Relaxed structures from a DFT study of CH2OH adsorbed on Al-terminated Al3Ti(110)

They can include metastable forms and reference structures, such as a clean host or a free molecule. Learned potentials proposed many of the starting structures, and made any amorphous part.

A slab (Al66CH3OTi18), relaxed in rev-vdW-DF2 with the first 48 atoms held:
89
Lattice="10.842 0 0 -2.7105 12.9145 0 0 0 25" pbc="T T F"
Al 1.355 2.152 6
Al 4.066 2.152 6
Al 6.776 2.152 6
Al 9.487 2.152 6
Al -1.355 6.457 6
Al 1.355 6.457 6
Al 4.066 6.457 6
Al 6.776 6.457 6
Al -1.355 10.762 6
Al 1.355 10.762 6
Al 4.066 10.762 6
Al 6.776 10.762 6
Al 0 0 7.355
Ti 2.711 0 7.355
Al 5.421 0 7.355
Ti 8.132 0 7.355
Ti 0 4.305 7.355
Al 2.71 4.305 7.355
Ti 5.421 4.305 7.355
Al 8.132 4.305 7.355
Al 0 8.61 7.355
Ti 2.711 8.61 7.355
Al 5.421 8.61 7.355
Ti 8.131 8.61 7.355
Al 1.355 2.152 8.71
Al 4.066 2.152 8.71
Al 6.776 2.152 8.71
Al 9.487 2.152 8.71
Al -1.355 6.457 8.71
Al 1.355 6.457 8.71
Al 4.066 6.457 8.71
Al 6.776 6.457 8.71
Al -1.355 10.762 8.71
Al 1.355 10.762 8.71
Al 4.066 10.762 8.71
Al 6.776 10.762 8.71
Ti 0 0 10.066
Al 2.711 0 10.066
Ti 5.421 0 10.066
Al 8.132 0 10.066
Al 0 4.305 10.066
Ti 2.71 4.305 10.066
Al 5.421 4.305 10.066
Ti 8.132 4.305 10.066
Ti 0 8.61 10.066
Al 2.711 8.61 10.066
Ti 5.421 8.61 10.066
Al 8.131 8.61 10.066
Al 4.066 2.15 11.407
Al 6.772 2.148 11.409
Al 1.354 2.154 11.408
Al 9.487 2.154 11.41
Al -1.356 6.464 11.393
Al 1.355 6.463 11.44
Al 4.07 6.459 11.391
Al 6.777 6.457 11.399
Al -1.354 10.758 11.407
Al 1.358 10.76 11.405
Al 4.067 10.764 11.406
Al 6.781 10.764 11.407
Ti -0.007 4.302 12.748
Ti 8.131 0 12.787
Ti 5.42 4.301 12.77
Ti 2.73 8.616 12.757
Ti 8.126 8.605 12.77
Ti 0.001 12.902 12.789
Al 0.008 8.549 12.933
Al 5.426 8.619 12.948
Al 2.701 4.324 12.987
Al 8.131 4.301 12.971
Al -2.71 12.913 12.971
Al 2.711 12.909 12.967
Al 4.088 6.469 14.033
Al 6.758 6.466 14.039
Al 4.062 2.149 14.06
Al 6.773 2.15 14.063
Al 1.349 2.163 14.06
Al 9.492 2.162 14.063
Al 9.439 6.442 14.117
Al -1.354 10.742 14.057
Al 1.36 10.735 14.053
Al 4.067 10.753 14.058
Al 6.779 10.755 14.059
Al 1.413 6.466 14.215
O -0.846 6.481 15.976
C 0.647 6.645 16.105
H 0.828 7.653 16.508
H -1.336 6.995 16.646
H 0.983 5.889 16.83

A slab (Al66CH3OTi18), relaxed in rev-vdW-DF2 with the first 48 atoms held:
89
Lattice="10.842 0 0 -2.7105 12.9145 0 0 0 25" pbc="T T F"
Al 1.355 2.152 6
Al 4.066 2.152 6
Al 6.776 2.152 6
Al 9.487 2.152 6
Al -1.355 6.457 6
Al 1.355 6.457 6
Al 4.066 6.457 6
Al 6.776 6.457 6
Al -1.355 10.762 6
Al 1.355 10.762 6
Al 4.066 10.762 6
Al 6.776 10.762 6
Al 0 0 7.355
Ti 2.711 0 7.355
Al 5.421 0 7.355
Ti 8.132 0 7.355
Ti 0 4.305 7.355
Al 2.71 4.305 7.355
Ti 5.421 4.305 7.355
Al 8.132 4.305 7.355
Al 0 8.61 7.355
Ti 2.711 8.61 7.355
Al 5.421 8.61 7.355
Ti 8.131 8.61 7.355
Al 1.355 2.152 8.71
Al 4.066 2.152 8.71
Al 6.776 2.152 8.71
Al 9.487 2.152 8.71
Al -1.355 6.457 8.71
Al 1.355 6.457 8.71
Al 4.066 6.457 8.71
Al 6.776 6.457 8.71
Al -1.355 10.762 8.71
Al 1.355 10.762 8.71
Al 4.066 10.762 8.71
Al 6.776 10.762 8.71
Ti 0 0 10.066
Al 2.711 0 10.066
Ti 5.421 0 10.066
Al 8.132 0 10.066
Al 0 4.305 10.066
Ti 2.71 4.305 10.066
Al 5.421 4.305 10.066
Ti 8.132 4.305 10.066
Ti 0 8.61 10.066
Al 2.711 8.61 10.066
Ti 5.421 8.61 10.066
Al 8.131 8.61 10.066
Al 9.49 2.15 11.407
Al 1.359 2.152 11.405
Al 4.068 2.156 11.406
Al 6.782 2.156 11.407
Al 1.355 6.457 11.407
Al 4.061 6.454 11.408
Al 6.776 6.459 11.411
Al 9.485 6.458 11.406
Al -1.356 10.767 11.444
Al 1.359 10.766 11.391
Al 4.067 10.763 11.396
Al 6.777 10.764 11.393
Ti 8.125 8.599 12.737
Ti 2.732 0.011 12.757
Ti 0.002 4.298 12.788
Ti 5.422 4.309 12.787
Ti 2.71 8.61 12.771
Ti 5.42 12.912 12.773
Al 5.428 0.017 12.948
Al 2.712 4.303 12.966
Al 8.134 4.311 12.971
Al -0.01 8.638 12.982
Al 5.421 8.616 12.966
Al 8.141 12.856 12.953
Al 1.38 10.783 14.032
Al 4.046 10.777 14.034
Al 1.362 2.129 14.054
Al 4.07 2.149 14.058
Al 9.491 2.142 14.057
Al 6.784 2.15 14.06
Al -1.358 6.475 14.058
Al 1.354 6.46 14.059
Al 4.064 6.459 14.062
Al 6.782 6.474 14.065
Al 6.72 10.766 14.11
Al -1.289 10.797 14.211
O 7.263 10.454 15.989
H 7.18 9.487 16.129
C -2.1 10.804 16.088
H -2.101 11.798 16.558
H -1.658 10.088 16.796

A slab (Al66CH3OTi18), relaxed in rev-vdW-DF2 with the first 48 atoms held:
89
Lattice="10.842 0 0 -2.7105 12.9145 0 0 0 25" pbc="T T F"
Al 1.355 2.152 6
Al 4.066 2.152 6
Al 6.776 2.152 6
Al 9.487 2.152 6
Al -1.355 6.457 6
Al 1.355 6.457 6
Al 4.066 6.457 6
Al 6.776 6.457 6
Al -1.355 10.762 6
Al 1.355 10.762 6
Al 4.066 10.762 6
Al 6.776 10.762 6
Al 0 0 7.355
Ti 2.711 0 7.355
Al 5.421 0 7.355
Ti 8.132 0 7.355
Ti 0 4.305 7.355
Al 2.71 4.305 7.355
Ti 5.421 4.305 7.355
Al 8.132 4.305 7.355
Al 0 8.61 7.355
Ti 2.711 8.61 7.355
Al 5.421 8.61 7.355
Ti 8.131 8.61 7.355
Al 1.355 2.152 8.71
Al 4.066 2.152 8.71
Al 6.776 2.152 8.71
Al 9.487 2.152 8.71
Al -1.355 6.457 8.71
Al 1.355 6.457 8.71
Al 4.066 6.457 8.71
Al 6.776 6.457 8.71
Al -1.355 10.762 8.71
Al 1.355 10.762 8.71
Al 4.066 10.762 8.71
Al 6.776 10.762 8.71
Ti 0 0 10.066
Al 2.711 0 10.066
Ti 5.421 0 10.066
Al 8.132 0 10.066
Al 0 4.305 10.066
Ti 2.71 4.305 10.066
Al 5.421 4.305 10.066
Ti 8.132 4.305 10.066
Ti 0 8.61 10.066
Al 2.711 8.61 10.066
Ti 5.421 8.61 10.066
Al 8.131 8.61 10.066
Al 1.347 2.146 11.413
Al 4.058 2.16 11.414
Al 6.768 2.152 11.415
Al 9.476 2.156 11.415
Al -1.341 6.453 11.389
Al 1.369 6.454 11.404
Al 4.075 6.454 11.4
Al -1.342 10.763 11.391
Al 1.365 10.771 11.405
Al 4.07 10.767 11.37
Al 6.79 6.457 11.457
Al 6.785 10.753 11.482
Ti 8.194 8.602 12.691
Ti 0.008 4.307 12.782
Ti 5.425 4.334 12.81
Ti 2.717 8.618 12.766
Al 5.433 8.63 12.819
Ti -0.004 12.913 12.783
Ti 5.414 12.893 12.806
Al 0.033 8.608 12.936
Al 5.413 0.027 12.955
Al 2.72 4.309 12.974
Al 8.132 4.341 13.018
Al 8.117 12.862 13.063
Al -1.329 6.463 14.022
Al 4.079 6.474 14.047
Al -1.348 10.73 14.03
Al 4.038 10.798 14.003
Al 9.493 2.139 14.065
Al 1.361 2.154 14.061
Al 4.071 2.163 14.072
Al 6.785 2.166 14.072
Al 1.375 6.469 14.059
Al 1.348 10.76 14.055
Al 6.784 6.746 14.268
Al 6.766 10.52 14.346
H 8.003 8.138 15.826
O 7.033 7.993 15.943
C 6.418 9.363 16.05
H 5.349 9.149 16.196
H 6.805 9.791 16.989
